Relaxed surfaces of Li2Ti8Ga7Al2Na (Cmcm)

Miller indices refer to the conventional cell with roughly a = 4.0 Å, b = 171.4 Å, c = 4.0 Å. A slab's termination, or an adsorbate's site, needn't be the most stable one. Unless it was free, the lattice is the bulk crystal's, which may come from another functional.

A (010) slab (8 Al, 28 Ga, 8 Li, 4 Na and 32 Ti atoms), relaxed in r2SCAN+rVV10 with the first 72 atoms held:
80
Lattice="3.9583 0 0 0 3.9572 0 0 0 97.4191" pbc="T T F"
Na 0 0.989 12.078
Na 1.979 2.968 14.473
Li 1.979 0.989 17.212
Li 0 2.968 17.212
Ga 0 0.989 19.033
Ga 1.979 2.968 19.016
Ti 1.979 0.989 20.988
Ti 0 2.968 20.989
Ga 0 0.989 22.937
Ga 1.979 2.968 22.936
Ti 1.979 0.989 24.884
Ti 0 2.968 24.884
Al 0 0.989 26.929
Al 1.979 2.968 26.929
Ti 1.979 0.989 28.974
Ti 0 2.968 28.974
Ga 0 0.989 30.931
Ga 1.979 2.968 30.931
Ti 1.979 0.989 32.891
Ti 0 2.968 32.891
Ga 0 0.989 34.855
Ga 1.979 2.968 34.855
Ti 1.979 0.989 36.819
Ti 0 2.968 36.819
Ga 0 0.989 38.779
Ga 1.979 2.968 38.779
Ti 1.979 0.989 40.736
Ti 0 2.968 40.736
Al 0 0.989 42.78
Al 1.979 2.968 42.78
Ti 1.979 0.989 44.825
Ti 0 2.968 44.825
Ga 0 0.989 46.774
Ga 1.979 2.968 46.774
Ti 1.979 0.989 48.73
Ti 0 2.968 48.73
Ga 0 0.989 50.677
Ga 1.979 2.968 50.677
Li 1.979 0.989 52.471
Li 0 2.968 52.471
Li 0 0.989 54.75
Li 1.979 2.968 54.75
Ga 1.979 0.989 56.544
Ga 0 2.968 56.544
Ti 0 0.989 58.491
Ti 1.979 2.968 58.491
Ga 1.979 0.989 60.447
Ga 0 2.968 60.447
Ti 0 0.989 62.396
Ti 1.979 2.968 62.396
Al 1.979 0.989 64.441
Al 0 2.968 64.441
Ti 0 0.989 66.485
Ti 1.979 2.968 66.485
Ga 1.979 0.989 68.442
Ga 0 2.968 68.442
Ti 0 0.989 70.402
Ti 1.979 2.968 70.402
Ga 1.979 0.989 72.366
Ga 0 2.968 72.366
Ti 0 0.989 74.33
Ti 1.979 2.968 74.33
Ga 1.979 0.989 76.29
Ga 0 2.968 76.29
Ti 0 0.989 78.247
Ti 1.979 2.968 78.247
Al 1.979 0.989 80.292
Al 0 2.968 80.292
Ti 0 0.989 82.337
Ti 1.979 2.968 82.337
Ga 1.979 0.989 84.285
Ga 0 2.968 84.284
Na 0 0.989 7.263
Na 1.979 2.968 9.705
Ti 0 0.989 86.235
Ti 1.979 2.968 86.235
Ga 1.979 0.989 88.198
Ga 0 2.968 88.198
Li 0 0.989 89.939
Li 1.979 2.968 89.939

A (010) slab (8 Al, 28 Ga, 8 Li, 4 Na and 32 Ti atoms), relaxed in r2SCAN+rVV10 with the first 75 atoms held:
80
Lattice="3.9583 0 0 0 3.9572 0 0 0 97.7637" pbc="T T F"
Na 0 2.968 12.078
Li 0 0.989 14.817
Li 1.979 2.968 14.817
Ga 1.979 0.989 16.638
Ga 0 2.968 16.622
Ti 0 0.989 18.594
Ti 1.979 2.968 18.594
Ga 1.979 0.989 20.542
Ga 0 2.968 20.542
Ti 0 0.989 22.49
Ti 1.979 2.968 22.49
Al 1.979 0.989 24.534
Al 0 2.968 24.535
Ti 0 0.989 26.579
Ti 1.979 2.968 26.579
Ga 1.979 0.989 28.536
Ga 0 2.968 28.536
Ti 0 0.989 30.496
Ti 1.979 2.968 30.496
Ga 1.979 0.989 32.46
Ga 0 2.968 32.46
Ti 0 0.989 34.425
Ti 1.979 2.968 34.425
Ga 1.979 0.989 36.384
Ga 0 2.968 36.384
Ti 0 0.989 38.342
Ti 1.979 2.968 38.342
Al 1.979 0.989 40.386
Al 0 2.968 40.386
Ti 0 0.989 42.43
Ti 1.979 2.968 42.43
Ga 1.979 0.989 44.38
Ga 0 2.968 44.38
Ti 0 0.989 46.335
Ti 1.979 2.968 46.335
Ga 1.979 0.989 48.283
Ga 0 2.968 48.283
Li 0 0.989 50.076
Li 1.979 2.968 50.076
Li 1.979 0.989 52.356
Li 0 2.968 52.356
Ga 0 0.989 54.149
Ga 1.979 2.968 54.149
Ti 1.979 0.989 56.097
Ti 0 2.968 56.097
Ga 0 0.989 58.052
Ga 1.979 2.968 58.052
Ti 1.979 0.989 60.002
Ti 0 2.968 60.002
Al 0 0.989 62.046
Al 1.979 2.968 62.046
Ti 1.979 0.989 64.09
Ti 0 2.968 64.09
Ga 0 0.989 66.048
Ga 1.979 2.968 66.048
Ti 1.979 0.989 68.007
Ti 0 2.968 68.007
Ga 0 0.989 69.971
Ga 1.979 2.968 69.971
Ti 1.979 0.989 71.936
Ti 0 2.968 71.936
Ga 0 0.989 73.896
Ga 1.979 2.968 73.896
Ti 1.979 0.989 75.853
Ti 0 2.968 75.853
Al 0 0.989 77.897
Al 1.979 2.968 77.897
Ti 1.979 0.989 79.942
Ti 0 2.968 79.942
Ga 0 0.989 81.89
Ga 1.979 2.968 81.89
Ti 1.979 0.989 83.838
Ti 0 2.968 83.838
Ga 0 0.989 85.81
Ga 1.979 2.968 85.794
Na 0 2.968 7.326
Na 1.979 0.989 9.682
Li 1.979 0.989 87.625
Li 0 2.968 87.625
Na 0 0.989 90.313
